Relaxed structures from a DFT study of gaseous PtO2; name: platinum dioxide

They can include metastable forms and fragments. An ion may have rearranged or come apart. Learned potentials proposed many of the starting structures.

The neutral form of PtO2 (2 O and 1 Pt atoms, singlet), relaxed in ωB97X-D3(BJ):
3
pbc="F F F"
Pt 0 0 0
O 1.575 -0.144 0.578
O -1.575 0.145 -0.578

The cation of PtO2 (2 O and 1 Pt atoms, charge +1, doublet), relaxed in ωB97X-D3(BJ):
3
pbc="F F F"
Pt -0.009 0 -0.003
O 1.639 -0.161 0.579
O -1.63 0.161 -0.576

The anion of PtO2 (2 O and 1 Pt atoms, charge -1, doublet), relaxed in ωB97X-D3(BJ):
3
pbc="F F F"
Pt -0.002 0.095 0.027
O 1.629 -0.188 0.595
O -1.627 0.093 -0.622
